Relaxed surfaces of La2SbN (P21/m)

Miller indices refer to the conventional cell with roughly a = 4.8 Å, b = 4.8 Å, c = 9.5 Å, beta = 90.2°. A slab's termination, or an adsorbate's site, needn't be the most stable one. Unless it was free, the lattice is the bulk crystal's, which may come from another functional.

A (001) slab (8 La, 4 N and 4 Sb atoms), relaxed in r2SCAN:
16
Lattice="4.7029 0 0 0 4.8738 0 0 0 31.3655" pbc="T T F"
La 3.527 3.819 7.882
Sb 1.176 1.422 8.1
N 3.527 3.851 10.093
La 3.527 1.274 10.908
La 1.176 3.602 10.983
N 1.176 0.992 11.795
Sb 3.527 3.43 13.794
La 1.176 1.031 14.074
La 3.527 3.407 17.292
Sb 1.176 1.007 17.572
N 3.527 3.446 19.571
La 3.527 0.836 20.382
La 1.176 3.163 20.457
N 1.176 0.587 21.272
Sb 3.527 3.016 23.266
La 1.176 0.619 23.484
